Relaxed point defects in Te2O5 (P21)

Each is one defect in a periodic cell, named by the atoms that it adds and removes. Nearby atoms may have rearranged, and its site needn't be the most stable one. Unless it was free, the lattice is the bulk crystal's, which may come from another functional.

One Te vacancy (O50Te19, charge +2, atomic moments summing to 1.7 μB), loosely relaxed in r2SCAN+rVV10:
69
Lattice="3.3408 4.6924 7.6374 7.435 0 -7.6452 -5.3879 9.3848 0.0039" pbc="T T T"
O 6.695 0.764 -6.197
O 2.72 10.19 -6.082
O 3.432 5.725 -5.861
Te 2.068 4.664 -4.733
O 0.942 8.704 -4.024
O 5.638 3.904 -3.865
O 1.712 6.168 -3.63
O 1.57 9.593 -3.443
Te 5.347 7.112 -2.92
Te 5.203 2.453 -2.785
Te 0.005 6.586 -2.609
O -1.262 8.04 -1.794
O 3.999 12.724 -1.762
O 1.267 2.87 -1.666
O 3.922 3.4 -1.74
O 3.997 8.022 -1.695
O 6.689 2.789 -1.639
O 1.32 7.5 -1.552
O 6.655 7.453 -1.553
O 0.026 5.525 -0.875
O -2.698 10.114 -0.767
O 5.451 10.097 -0.781
O 0.001 10.189 -0.776
O 2.687 5.422 -0.663
O 5.379 5.379 -0.738
O 8.141 5.479 -0.685
O 2.737 10.163 -0.715
Te 1.308 1.877 -0.055
Te -1.448 4.18 -0.135
Te 9.494 4.228 -0.135
Te -1.344 8.911 -0.116
Te 4.069 8.941 -0.08
Te 4.007 4.214 -0.006
Te 6.732 6.524 0.117
Te 1.416 11.283 0.106
Te 6.746 11.275 0.108
Te 1.442 6.64 0.168
O 0.014 3.193 0.641
O 2.658 3.009 0.743
O -2.673 7.791 0.703
O 8.044 7.789 0.734
O 5.352 12.429 0.738
O 2.7 12.571 0.747
O 5.368 3.08 0.755
O 0.014 7.803 0.769
O 2.728 7.839 0.798
O 5.372 7.769 0.8
O -1.269 5.197 1.482
O 4.09 5.148 1.635
O -1.331 9.844 1.563
O 4.142 9.9 1.576
O 1.375 10.403 1.738
O 1.374 5.7 1.764
O 6.791 5.671 1.774
Te -0.049 4.748 2.893
Te -0.031 9.43 2.93
Te 5.382 4.682 2.992
O -0.372 6.361 3.75
O 5.073 6.348 3.796
O 3.62 8.682 3.782
O -0.318 11.085 3.753
O 3.667 4.015 3.876
O -1.71 8.762 3.934
Te 3.308 7.039 4.63
Te -2.034 11.746 4.726
O 1.946 8.111 5.81
O -0.745 12.196 6.068
O 3.359 5.456 6.628
O 0.661 10.166 6.882

One Te vacancy (O50Te19, charge -2), loosely relaxed in r2SCAN+rVV10:
69
Lattice="3.3408 4.6924 7.6374 7.435 0 -7.6452 -5.3879 9.3848 0.0039" pbc="T T T"
O 6.741 0.609 -6.141
O 2.768 10.031 -6.116
O 3.462 5.6 -5.903
Te 2.073 4.733 -4.665
O 7.109 2.504 -4.224
O 1.838 6.37 -3.833
O 0.441 8.972 -3.675
O 5.638 4.378 -3.496
Te 5.596 2.478 -3.115
Te 5.375 7.08 -2.964
Te 0.098 7.326 -3.037
O 1.291 2.786 -1.669
O 4.034 3.213 -1.695
O -1.386 8.002 -1.706
O 4.014 7.975 -1.683
O 4.013 12.676 -1.743
O 6.742 2.74 -1.568
O 6.669 7.411 -1.564
O 1.308 7.514 -1.512
O -0.025 5.415 -0.754
O 5.439 10.019 -0.773
O 2.683 5.35 -0.727
O 5.398 5.359 -0.726
O 8.132 5.395 -0.678
O -2.734 10.029 -0.701
O 0.009 10.088 -0.696
O 2.744 10.121 -0.669
Te 4.006 4.12 -0.102
Te -1.35 4.17 -0.087
Te 9.494 4.16 -0.098
Te 4.037 8.848 -0.052
Te -1.351 8.851 -0.066
Te 1.295 1.811 -0.035
Te 1.35 6.511 0.097
Te 6.745 6.492 0.108
Te 1.375 11.222 0.112
Te 6.758 11.179 0.096
O 2.651 2.934 0.746
O 0.024 3.063 0.672
O -2.705 7.718 0.742
O 8.09 7.71 0.718
O 5.34 12.3 0.72
O 5.382 3.044 0.805
O 2.697 7.737 0.766
O 5.386 7.711 0.809
O -0.023 7.751 0.818
O 2.703 12.499 0.772
O -1.297 5.003 1.634
O 4.073 5.069 1.57
O -1.364 9.796 1.616
O 4.143 9.834 1.586
O 1.357 5.649 1.728
O 6.791 5.628 1.768
O 1.366 10.363 1.769
Te 5.359 4.642 2.927
Te -0.04 9.377 2.961
Te -0.062 4.689 3.098
O -0.43 6.53 3.657
O 3.636 3.935 3.845
O 5.023 6.285 3.756
O 3.636 8.685 3.805
O -0.323 11.051 3.764
O -1.727 8.808 3.987
Te 3.296 7.051 4.638
Te -2.06 11.684 4.721
O 1.961 8.012 5.878
O -0.761 12.123 6.063
O 3.347 5.389 6.636
O 0.657 10.067 6.912

One Te vacancy (O50Te19, charge -4), loosely relaxed in r2SCAN+rVV10:
69
Lattice="3.3408 4.6924 7.6374 7.435 0 -7.6452 -5.3879 9.3848 0.0039" pbc="T T T"
O 6.073 0.546 -6.154
O 3.446 5.595 -5.905
Te 2.074 4.694 -4.656
O 7.15 2.446 -4.189
O 1.849 6.328 -3.816
O 5.603 4.299 -3.592
O 0.527 9.032 -3.571
Te 5.596 2.4 -3.157
Te 5.375 7.056 -2.977
Te 0.12 7.369 -3.037
O 4.042 3.256 -1.774
O -1.37 7.963 -1.719
O 4.011 7.996 -1.715
O 4.028 12.712 -1.657
O 6.722 2.696 -1.609
O 6.637 7.479 -1.585
O 1.318 2.747 -1.536
O 1.316 7.51 -1.517
O 8.001 5.337 -0.856
O -0.024 5.41 -0.768
O 2.69 5.402 -0.776
O 5.36 5.405 -0.793
O -2.654 10.072 -0.776
O 5.408 10.053 -0.76
O 0.027 10.057 -0.736
O 2.723 10.073 -0.68
Te 3.998 4.14 -0.165
Te -1.344 4.165 -0.076
Te 4.038 8.835 -0.064
Te -1.367 8.864 -0.092
Te 9.431 4.24 0.018
Te 6.764 6.475 0.045
Te 1.346 6.507 0.089
Te 1.358 11.201 0.087
Te 6.733 11.213 0.111
Te 1.358 1.751 0.164
O 0.012 3.081 0.727
O 2.699 3.057 0.697
O 5.375 3.059 0.738
O -2.676 7.704 0.733
O 8.064 7.716 0.692
O 2.655 12.412 0.739
O -0.023 7.748 0.789
O 2.701 7.725 0.757
O 5.392 7.708 0.768
O 5.374 12.368 0.758
O 4.074 5.102 1.527
O -1.309 5.041 1.622
O -1.298 9.811 1.577
O 4.127 9.79 1.608
O 6.715 5.637 1.721
O 1.352 5.653 1.718
O -3.95 10.294 1.729
O 1.346 10.354 1.762
Te 5.344 4.648 2.871
Te -0.044 9.392 2.955
Te -0.079 4.615 3.071
O -0.41 6.444 3.713
O 5.071 6.265 3.779
O -0.373 11.044 3.766
O 3.61 3.969 3.856
O 3.694 8.635 3.889
O -1.756 8.751 3.904
Te 3.373 7 4.774
Te -2.125 11.743 4.766
O 1.963 8.003 5.892
O -0.753 12.123 6.057
O 3.376 5.396 6.777
O 0.641 10.066 6.935

One Te vacancy (O50Te19, charge -6), loosely relaxed in r2SCAN+rVV10:
69
Lattice="3.3408 4.6924 7.6374 7.435 0 -7.6452 -5.3879 9.3848 0.0039" pbc="T T T"
O 6.34 0.53 -6.143
O 3.364 5.699 -5.882
Te 2.24 9.417 -4.715
O 5.67 3.763 -3.98
O 0.002 8.453 -3.941
O 1.618 6.14 -3.795
O 1.536 10.8 -3.629
Te 5.502 6.873 -2.984
Te 5.285 2.272 -2.878
Te -0.154 6.933 -2.948
O 1.387 3.209 -1.769
O 4.083 3.537 -1.809
O 4.027 8.069 -1.83
O 4.005 12.664 -1.797
O -1.391 7.867 -1.695
O 6.645 2.877 -1.627
O 1.213 7.465 -1.644
O 6.65 7.491 -1.576
O -2.55 10.193 -0.935
O 0.138 10.142 -0.803
O 5.449 10.075 -0.789
O 2.772 10.203 -0.796
O -0.022 5.439 -0.697
O 5.398 5.417 -0.739
O 8.093 5.487 -0.737
O 2.754 5.587 -0.693
Te 9.551 4.328 -0.205
Te 4.025 8.901 -0.175
Te -1.446 9.015 -0.196
Te -1.384 4.224 0.034
Te 3.896 4.155 -0.032
Te 1.43 11.332 0.045
Te 6.719 6.526 0.101
Te 1.317 6.591 0.062
Te 6.766 11.245 0.128
O 2.601 7.893 0.647
O 2.76 12.561 0.634
O 5.451 3.115 0.736
O 5.297 7.729 0.733
O -2.726 7.835 0.725
O -0.041 7.859 0.711
O 5.379 12.461 0.691
O 2.7 3.14 0.801
O 7.941 7.834 0.754
O -0.15 3.259 1.062
O 4.099 9.849 1.485
O -1.239 9.891 1.538
O 4.21 5.24 1.594
O -1.357 5.324 1.653
O 1.436 10.453 1.709
O 6.823 5.702 1.773
O 1.321 5.795 1.758
O -3.76 10.473 2.592
Te -0.004 4.482 2.766
Te 0.053 9.328 2.8
Te 5.431 4.632 2.913
Te 5.13 9.185 2.987
O 3.443 8.455 3.562
O -1.634 8.464 3.715
O 3.679 3.848 3.781
O -0.262 10.862 3.833
O -0.299 6.076 3.933
O 5.199 6.176 3.899
Te -2.065 11.646 4.707
Te 3.469 6.952 5.032
O 1.951 8.04 6.028
O -0.76 12.125 6.051
O 3.371 5.45 6.695
O 0.664 10.131 6.941

One Te vacancy (O50Te19, charge +1, atomic moments summing to 0.8 μB), loosely relaxed in r2SCAN+rVV10:
69
Lattice="3.3408 4.6924 7.6374 7.435 0 -7.6452 -5.3879 9.3848 0.0039" pbc="T T T"
O 6.718 0.727 -6.144
O 2.743 10.182 -6.055
O 3.45 5.694 -5.891
Te 2.072 4.719 -4.721
O 5.741 3.67 -3.966
O 1.749 6.321 -3.773
O 0.249 8.83 -3.749
O 1.203 9.623 -3.294
Te 5.373 7.073 -2.915
Te 5.22 2.3 -2.818
Te 0.065 6.911 -2.804
O 3.994 3.413 -1.768
O 6.698 2.725 -1.665
O 1.297 2.859 -1.663
O 4.024 8.012 -1.713
O -1.314 8.065 -1.75
O 4.016 12.73 -1.748
O 6.684 7.471 -1.567
O 1.34 7.535 -1.548
O 0.014 5.526 -0.818
O 5.449 10.093 -0.791
O 2.69 5.41 -0.695
O 5.411 5.411 -0.749
O 8.155 5.469 -0.684
O -2.706 10.107 -0.733
O 2.742 10.143 -0.711
O -0.014 10.187 -0.748
Te -1.383 4.238 -0.142
Te 4.032 4.219 -0.054
Te 9.512 4.235 -0.114
Te -1.352 8.909 -0.078
Te 4.07 8.912 -0.087
Te 1.308 1.883 -0.038
Te 1.395 6.591 0.133
Te 6.772 6.55 0.107
Te 1.42 11.275 0.094
Te 6.756 11.261 0.095
O 2.687 3.008 0.722
O 5.401 3.101 0.738
O 0.032 3.187 0.663
O -2.681 7.786 0.729
O 8.092 7.806 0.701
O 5.359 12.405 0.735
O 2.711 12.561 0.737
O 0.022 7.821 0.782
O 2.724 7.794 0.757
O 5.396 7.77 0.793
O -1.27 5.175 1.536
O 4.106 5.149 1.6
O -1.331 9.855 1.59
O 4.143 9.882 1.561
O 1.38 10.417 1.742
O 1.377 5.713 1.772
O 6.815 5.69 1.765
Te -0.01 4.666 2.89
Te -0.008 9.424 2.931
Te 5.398 4.704 2.956
O -0.362 6.233 3.833
O 5.081 6.359 3.772
O 3.654 8.719 3.789
O -0.302 11.065 3.778
O 3.676 4.011 3.858
O -1.682 8.701 3.898
Te 3.327 7.081 4.63
Te -2.03 11.754 4.723
O 1.976 8.106 5.825
O -0.745 12.207 6.069
O 3.366 5.457 6.649
O 0.669 10.172 6.874

One Te vacancy (O50Te19, charge -1, atomic moments summing to 0.8 μB), loosely relaxed in r2SCAN+rVV10:
69
Lattice="3.3408 4.6924 7.6374 7.435 0 -7.6452 -5.3879 9.3848 0.0039" pbc="T T T"
O 6.723 0.62 -6.126
O 2.748 10.057 -6.089
O 3.451 5.583 -5.923
Te 2.078 4.748 -4.651
O 7.27 2.691 -4.2
O 1.861 6.4 -3.844
O 5.587 4.39 -3.564
O 0.559 9.079 -3.588
Te 5.611 2.536 -3.06
Te 0.149 7.412 -3.052
Te 5.342 7.108 -2.91
O 1.291 2.773 -1.667
O 4.071 3.2 -1.734
O -1.362 8.012 -1.716
O 3.998 7.952 -1.664
O 4.004 12.669 -1.732
O 6.775 2.754 -1.559
O 6.669 7.405 -1.549
O 1.33 7.502 -1.499
O -0.034 5.408 -0.774
O 5.409 10.007 -0.766
O 2.665 5.306 -0.721
O 5.388 5.349 -0.741
O 8.12 5.378 -0.672
O -2.743 10.014 -0.684
O 0.008 10.091 -0.689
O 2.723 10.076 -0.662
Te 4.015 4.102 -0.105
Te -1.379 4.158 -0.146
Te 9.491 4.154 -0.089
Te -1.352 8.836 -0.061
Te 1.283 1.805 -0.032
Te 4.03 8.828 -0.022
Te 1.334 6.484 0.091
Te 6.744 6.475 0.119
Te 1.382 11.202 0.124
Te 6.745 11.17 0.082
O 2.663 2.923 0.726
O 0.007 3.088 0.658
O -2.697 7.689 0.73
O 8.09 7.706 0.71
O 5.347 12.31 0.729
O 5.387 3.032 0.789
O -0.013 7.718 0.827
O 2.696 7.672 0.791
O 5.381 7.689 0.819
O 2.707 12.474 0.781
O -1.356 5.063 1.559
O 4.075 5.054 1.563
O -1.357 9.768 1.622
O 4.126 9.818 1.603
O 1.335 5.559 1.75
O 6.795 5.607 1.771
O 1.37 10.352 1.784
Te 5.351 4.635 2.935
Te -0.152 4.752 2.99
Te -0.027 9.399 2.974
O 5.043 6.294 3.741
O -0.367 6.506 3.683
O -0.346 11.074 3.743
O 3.651 8.701 3.825
O 3.618 3.963 3.858
O -1.719 8.796 4.004
Te 3.318 7.049 4.615
Te -2.083 11.702 4.716
O 1.946 7.991 5.835
O -0.776 12.117 6.057
O 3.333 5.385 6.651
O 0.629 10.052 6.865

One Te vacancy (O50Te19, charge -3, atomic moments summing to 0.9 μB), loosely relaxed in r2SCAN+rVV10:
69
Lattice="3.3408 4.6924 7.6374 7.435 0 -7.6452 -5.3879 9.3848 0.0039" pbc="T T T"
O 6.346 0.55 -6.148
O 3.457 5.599 -5.909
Te 2.085 4.727 -4.654
O 7.127 2.474 -4.213
O 1.859 6.368 -3.827
O 0.504 9.035 -3.589
O 5.618 4.338 -3.538
Te 5.6 2.434 -3.138
Te 5.365 7.071 -2.969
Te 0.124 7.37 -3.035
O 4.037 3.233 -1.733
O -1.373 7.982 -1.72
O 4.011 7.98 -1.688
O 4.021 12.686 -1.693
O 6.738 2.713 -1.591
O 1.309 2.759 -1.604
O 6.653 7.439 -1.578
O 1.32 7.513 -1.507
O 8.055 5.344 -0.763
O -0.033 5.423 -0.758
O 5.369 5.384 -0.757
O 5.418 10.035 -0.765
O -2.689 10.054 -0.755
O 2.676 5.364 -0.74
O 0.014 10.08 -0.713
O 2.73 10.09 -0.666
Te 3.996 4.12 -0.129
Te -1.346 4.164 -0.085
Te -1.362 8.86 -0.088
Te 9.471 4.199 -0.037
Te 4.038 8.839 -0.048
Te 1.321 1.769 0.061
Te 1.345 6.51 0.1
Te 6.751 6.478 0.072
Te 1.37 11.215 0.1
Te 6.746 11.193 0.097
O 2.681 2.974 0.729
O 0.027 3.074 0.687
O -2.679 7.696 0.724
O 8.085 7.698 0.697
O 5.367 12.339 0.734
O 5.385 3.056 0.771
O 2.704 7.724 0.772
O 5.396 7.708 0.794
O -0.021 7.762 0.803
O 2.689 12.452 0.762
O -1.308 5.012 1.628
O 4.074 5.077 1.551
O -1.357 9.803 1.594
O 4.139 9.813 1.603
O -4.263 10.165 1.607
O 6.773 5.618 1.737
O 1.346 5.652 1.73
O 1.346 10.361 1.764
Te 5.354 4.647 2.902
Te -0.061 9.39 2.952
Te -0.077 4.656 3.09
O -0.435 6.494 3.676
O -0.365 11.057 3.75
O 5.056 6.287 3.751
O 3.625 3.968 3.862
O 3.679 8.68 3.861
O -1.755 8.787 3.953
Te 3.342 7.038 4.7
Te -2.1 11.723 4.742
O 1.965 8.008 5.879
O -0.754 12.115 6.053
O 3.353 5.392 6.702
O 0.641 10.052 6.92

One Te vacancy (O50Te19, charge -5, atomic moments summing to 0.9 μB), loosely relaxed in r2SCAN+rVV10:
69
Lattice="3.3408 4.6924 7.6374 7.435 0 -7.6452 -5.3879 9.3848 0.0039" pbc="T T T"
O 6.339 0.546 -6.151
O 3.363 5.716 -5.869
Te 2.291 9.44 -4.761
O 5.681 3.738 -4.012
O 0.059 8.491 -3.949
O 1.643 6.163 -3.778
O 1.603 10.807 -3.633
Te 5.501 6.896 -2.986
Te -0.134 6.979 -2.957
Te 5.336 2.231 -2.924
O 4.082 3.545 -1.899
O 4.028 8.076 -1.81
O 3.995 12.668 -1.791
O 1.401 3.127 -1.664
O -1.404 7.958 -1.729
O 6.636 2.871 -1.629
O 1.213 7.489 -1.63
O 6.651 7.499 -1.568
O 5.408 5.425 -0.761
O 0.155 10.118 -0.8
O 5.449 10.074 -0.755
O 2.782 10.208 -0.77
O -2.533 10.275 -0.817
O -0.023 5.446 -0.712
O 8.094 5.498 -0.735
O 2.75 5.578 -0.731
Te 3.952 4.188 -0.153
Te 9.536 4.324 -0.2
Te 4.025 8.895 -0.15
Te -1.427 9.022 -0.173
Te -1.385 4.238 0.044
Te 1.426 11.325 0.042
Te 6.728 6.542 0.107
Te 1.314 6.591 0.059
Te 6.767 11.255 0.133
O 2.648 3.09 0.572
O 2.728 12.578 0.639
O 5.391 3.095 0.691
O 5.288 7.706 0.749
O -2.729 7.85 0.722
O -0.047 7.847 0.719
O 2.603 7.876 0.664
O 5.37 12.468 0.695
O 7.941 7.842 0.774
O -0.147 3.277 1.072
O 4.084 9.815 1.532
O 4.102 5.115 1.563
O -1.223 9.895 1.554
O -1.353 5.337 1.657
O 1.334 5.764 1.737
O 1.424 10.488 1.725
O 6.752 5.676 1.759
O -3.74 10.533 2.525
Te -0.004 4.49 2.778
Te 0.061 9.341 2.826
Te 5.372 4.573 2.9
Te 5.188 9.216 3.004
O 3.626 3.786 3.745
O -1.63 8.493 3.729
O 3.547 8.463 3.706
O -0.307 6.092 3.932
O 5.138 6.105 3.901
O -0.268 10.873 3.852
Te -2.084 11.608 4.731
Te 3.444 6.898 5.083
O 1.966 8.028 6.048
O -0.772 12.13 6.055
O 3.37 5.448 6.694
O 0.666 10.141 6.945

One O vacancy (O49Te20, charge +2), loosely relaxed in r2SCAN+rVV10:
69
Lattice="3.3408 4.6924 7.6374 7.435 0 -7.6452 -5.3879 9.3848 0.0039" pbc="T T T"
O 6.18 0.385 -6.06
O 3.449 5.701 -5.893
Te 2.143 8.83 -5.072
Te 2.054 4.691 -4.726
O 5.656 3.856 -3.868
O 1.772 6.388 -3.934
O 0.5 8.668 -3.841
Te 0.043 7.064 -2.915
Te 5.36 7.07 -2.926
Te 5.171 2.421 -2.802
O -1.349 8.083 -1.791
O 4.007 12.709 -1.76
O 6.679 2.723 -1.668
O 3.927 3.397 -1.741
O 3.996 8.037 -1.739
O 1.317 7.481 -1.561
O 6.64 7.507 -1.567
O 1.29 2.807 -1.515
O 0.023 5.418 -0.767
O 5.37 5.411 -0.751
O 8.047 5.458 -0.779
O 5.393 10.124 -0.761
O -0.034 10.154 -0.787
O 2.693 5.411 -0.688
O -2.712 10.111 -0.707
O 2.688 10.109 -0.74
Te 9.338 4.24 -0.167
Te -1.339 4.169 -0.102
Te -1.368 8.891 -0.1
Te 4.006 8.892 -0.086
Te 4.007 4.229 -0.008
Te 1.354 1.843 0.131
Te 1.354 6.548 0.115
Te 6.718 6.571 0.096
Te 1.356 11.225 0.079
Te 6.809 11.165 0.059
O 5.375 3.084 0.73
O -2.711 7.762 0.719
O 8.075 7.772 0.707
O 2.668 12.478 0.697
O -0.01 3.056 0.815
O 2.693 3.053 0.787
O -0.018 7.777 0.761
O 2.679 7.766 0.752
O 5.363 7.785 0.792
O 5.359 12.457 0.816
O -1.292 5.148 1.549
O 4.115 5.168 1.64
O -1.306 9.835 1.566
O 4.1 9.85 1.573
O 6.787 5.686 1.732
O 1.358 10.382 1.733
O 1.368 5.687 1.776
O -4.084 10.317 1.809
Te -0.014 4.733 2.915
Te -0.025 9.386 2.927
Te 5.438 4.719 2.971
O -0.365 6.347 3.782
O 5.175 6.364 3.835
O -0.304 11.034 3.793
O 3.725 4.027 3.906
O -1.758 8.705 3.856
O 3.721 8.732 3.907
Te 3.401 7.064 4.718
Te -1.999 11.747 4.696
O 1.993 8 5.886
O -0.773 12.195 6.112
O 3.339 5.415 6.888
O 0.691 10.091 6.857

One O vacancy (O49Te20, charge -2), loosely relaxed in r2SCAN+rVV10:
69
Lattice="3.3408 4.6924 7.6374 7.435 0 -7.6452 -5.3879 9.3848 0.0039" pbc="T T T"
O 6.224 0.557 -5.995
O 3.433 5.732 -5.917
Te 2.038 4.686 -4.801
Te 2.12 9.344 -4.694
O 5.689 3.839 -3.926
O 1.801 6.266 -3.788
O 0.382 8.611 -3.805
O 1.866 10.889 -3.667
Te 5.357 6.941 -3.009
Te 5.432 2.286 -2.879
Te 0.06 6.989 -2.921
O 4.046 7.899 -1.919
O 3.992 3.337 -1.808
O -1.361 7.97 -1.764
O 6.66 7.461 -1.664
O 1.274 2.785 -1.583
O 6.625 2.898 -1.581
O 3.975 12.707 -1.623
O 1.308 7.476 -1.542
O 5.482 10.219 -0.867
O 0.031 5.405 -0.777
O 5.4 5.406 -0.795
O -0.04 10.096 -0.808
O 2.699 5.379 -0.739
O 8.117 5.518 -0.695
O -2.711 10.095 -0.738
Te 3.906 8.933 -0.262
Te -1.373 4.218 -0.105
Te 4.046 4.163 -0.136
Te -1.333 8.89 -0.128
Te 9.389 4.264 -0.011
Te 6.698 6.605 0.044
Te 1.365 1.841 0.088
Te 1.376 6.504 0.127
Te 6.759 11.29 0.064
Te 1.47 11.23 0.187
O 5.32 7.848 0.627
O -0.03 3.061 0.738
O 2.698 3.056 0.699
O -2.683 7.795 0.726
O 8.018 7.84 0.688
O 5.378 3.062 0.758
O -0.006 7.744 0.768
O 2.683 7.679 0.773
O 5.39 12.515 0.801
O 2.652 12.68 0.884
O 4.084 5.121 1.536
O -1.251 9.841 1.546
O -1.261 5.136 1.569
O 4.111 9.882 1.559
O 1.371 5.579 1.742
O 6.692 5.788 1.726
O -3.983 10.42 1.774
O 1.279 10.569 2.042
Te 0.004 4.587 2.926
Te 5.355 4.685 2.892
Te -0.004 9.376 2.94
O -1.799 8.532 3.7
O 3.648 3.953 3.829
O -0.221 6.192 3.83
O 5.035 6.308 3.776
O 3.644 8.656 3.827
O -0.422 10.909 3.951
Te 3.328 7.042 4.699
Te -2.065 11.731 4.79
O 1.959 8.06 5.873
O -0.758 12.317 6.076
O 3.338 5.431 6.889
O 0.695 10.175 6.899

One O vacancy (O49Te20, charge -1, atomic moments summing to 0.9 μB), loosely relaxed in r2SCAN+rVV10:
69
Lattice="3.3408 4.6924 7.6374 7.435 0 -7.6452 -5.3879 9.3848 0.0039" pbc="T T T"
O 6.193 0.519 -6.029
O 3.43 5.723 -5.908
Te 2.057 4.68 -4.762
Te 2.094 9.336 -4.719
O 5.687 3.859 -3.887
O 1.8 6.276 -3.786
O 0.365 8.61 -3.813
O 1.823 10.903 -3.722
Te 5.343 6.985 -2.969
Te 5.426 2.276 -2.905
Te 0.055 6.99 -2.92
O 4.017 7.995 -1.862
O 4.019 3.325 -1.785
O -1.359 8 -1.767
O 3.991 12.716 -1.68
O 1.285 2.795 -1.575
O 6.665 2.832 -1.585
O 6.65 7.488 -1.639
O 1.301 7.481 -1.541
O 0.027 5.406 -0.77
O 5.402 5.413 -0.796
O 0.011 10.075 -0.787
O 5.438 10.199 -0.836
O 2.704 5.395 -0.728
O 8.1 5.495 -0.708
O -2.686 10.111 -0.736
Te 3.915 8.963 -0.189
Te -1.372 4.211 -0.104
Te 4.043 4.171 -0.125
Te 9.399 4.251 -0.058
Te -1.345 8.879 -0.117
Te 1.369 1.848 0.091
Te 1.369 6.512 0.125
Te 6.702 6.601 0.058
Te 6.753 11.274 0.073
Te 1.429 11.216 0.155
O 2.698 3.066 0.714
O 5.391 3.057 0.75
O -2.695 7.791 0.728
O 5.317 7.84 0.664
O 8.026 7.827 0.697
O -0.026 3.066 0.75
O -0.021 7.739 0.775
O 2.67 7.714 0.768
O 5.388 12.508 0.78
O 2.681 12.586 0.817
O 4.103 5.124 1.543
O -1.259 9.841 1.547
O -1.277 5.137 1.568
O 4.118 9.88 1.587
O 6.714 5.765 1.728
O 1.367 5.626 1.765
O -3.994 10.406 1.766
O 1.318 10.478 1.935
Te -0.014 4.622 2.927
Te 5.376 4.694 2.904
Te -0.023 9.352 2.937
O -1.799 8.572 3.728
O 3.664 3.965 3.829
O -0.303 6.23 3.824
O 5.056 6.317 3.782
O 3.663 8.663 3.839
O -0.376 10.932 3.894
Te 3.343 7.043 4.706
Te -2.046 11.735 4.753
O 1.961 8.052 5.876
O -0.753 12.27 6.07
O 3.349 5.432 6.873
O 0.679 10.161 6.898

One interstitial Te atom (O50Te21, charge +2), loosely relaxed in r2SCAN+rVV10:
71
Lattice="3.3408 4.6924 7.6374 7.435 0 -7.6452 -5.3879 9.3848 0.0039" pbc="T T T"
Te 3.491 6.623 -7.425
O 6.121 0.456 -6.198
O 3.499 5.754 -5.787
Te 1.874 9.376 -4.734
Te 2.059 4.757 -4.648
Te 6.801 4.508 -4.536
O 6.885 1.671 -3.966
O 6.795 6.222 -3.851
O 5.113 3.851 -3.802
O 1.722 6.378 -3.79
O 0.264 8.683 -3.762
Te 5.2 7.149 -2.948
Te 5.186 2.155 -2.819
Te -0.031 7.028 -2.817
O 3.996 8.27 -1.79
O 4.087 12.633 -1.838
O 6.625 7.571 -1.692
O -1.377 8.101 -1.683
O 1.279 2.82 -1.63
O 6.587 2.79 -1.648
O 3.929 3.172 -1.613
O 1.275 7.499 -1.485
O -0.038 5.41 -0.985
O 5.495 5.442 -0.877
O 8.124 5.448 -0.863
O 2.856 5.468 -0.857
O 0.023 10.159 -0.765
O 5.496 10.179 -0.751
O -2.652 10.199 -0.733
O 2.748 10.213 -0.711
Te -1.332 4.243 -0.248
Te 9.41 4.163 -0.22
Te 4.136 4.304 -0.17
Te 6.826 6.629 -0.054
Te 4.03 8.942 -0.052
Te 1.28 1.802 -0.021
Te -1.358 8.966 -0.027
Te 1.376 11.273 0.083
Te 1.408 6.505 0.161
O 8.13 7.824 0.626
O 0.012 3.113 0.659
O 2.747 7.844 0.748
O 5.429 7.789 0.684
O 2.651 12.54 0.676
O 2.661 3.182 0.782
O 5.406 3.15 0.759
O -2.713 7.904 0.837
O -0.05 7.91 0.846
O 5.369 12.48 0.757
O -1.227 5.205 1.444
O 4.167 5.165 1.56
O 6.846 5.775 1.635
O 4.212 9.943 1.559
O -1.25 10.006 1.616
O -4.065 10.449 1.682
O 1.383 10.453 1.772
Te 2.149 3.397 2.743
O 1.688 5.164 2.721
Te 5.632 4.793 2.791
Te 0.07 9.272 2.833
O 3.838 3.535 3.612
O 5.144 6.287 3.782
O -1.761 8.693 3.76
O 3.639 8.695 3.783
O -0.1 10.739 4.066
Te 3.333 7.061 4.63
Te -1.797 11.24 4.958
O 1.911 7.969 5.786
O -0.687 12.219 6.134
O 3.358 5.373 6.735
O 0.662 10.201 6.921

One interstitial Te atom (O50Te21, charge +4), loosely relaxed in r2SCAN+rVV10:
71
Lattice="3.3408 4.6924 7.6374 7.435 0 -7.6452 -5.3879 9.3848 0.0039" pbc="T T T"
O 2.029 7.862 -6.679
O 6.053 0.578 -6.02
O 3.358 5.829 -5.8
Te 7.304 1.567 -5.032
Te 2.279 7.671 -4.486
O 0.407 7.945 -4.151
O 5.671 4.154 -3.761
O 2.348 9.596 -3.822
O 1.675 5.838 -3.659
Te 5.425 7.204 -2.916
Te 5.204 2.632 -2.798
Te -0.249 6.729 -2.749
O -1.366 8.1 -1.858
O 3.996 8.098 -1.765
O 1.23 2.894 -1.707
O 3.89 3.477 -1.746
O 1.216 7.434 -1.7
O 4.048 12.754 -1.663
O 6.693 2.872 -1.641
O 6.683 7.587 -1.527
O -2.629 10.169 -0.872
O 0.033 5.435 -0.785
O 5.407 5.477 -0.773
O 8.103 5.523 -0.754
O 0.005 10.217 -0.838
O 2.718 10.242 -0.765
O 2.731 5.523 -0.734
O 5.414 10.193 -0.739
Te 1.472 1.934 -0.115
Te -1.376 4.213 -0.121
Te 9.385 4.296 -0.069
Te -1.321 8.952 -0.148
Te 3.998 8.998 -0.133
Te 4.035 4.339 -0.035
Te 1.39 6.635 0.051
Te 6.75 6.597 0.111
Te 1.374 11.321 0.075
Te 6.804 11.256 0.119
O 0.014 3.04 0.703
O 2.68 3.163 0.659
O 5.358 3.153 0.716
O -0.01 7.811 0.687
O -2.681 7.856 0.701
O 2.65 7.889 0.673
O 2.665 12.578 0.748
O 5.328 7.823 0.755
O 8.082 7.832 0.763
O -1.273 5.199 1.525
O -1.299 9.905 1.513
O 4.076 5.206 1.637
O 4.108 9.852 1.586
O -3.973 10.471 1.614
O 1.393 5.766 1.712
O 1.366 10.462 1.717
O 6.728 5.783 1.78
Te 0.014 4.961 2.916
Te 5.238 8.954 2.854
Te -0.026 9.5 2.908
Te 5.384 4.693 2.963
O 3.497 8.454 3.634
O -0.282 6.605 3.703
O 5.028 6.323 3.83
O -0.307 11.152 3.769
O 3.68 4.05 3.919
O -1.727 8.867 3.913
Te 3.231 6.905 4.696
Te -2.009 11.777 4.761
O 1.96 8.076 5.849
O -0.764 12.256 6.153
O 3.393 5.457 6.873
O 0.68 10.165 6.895
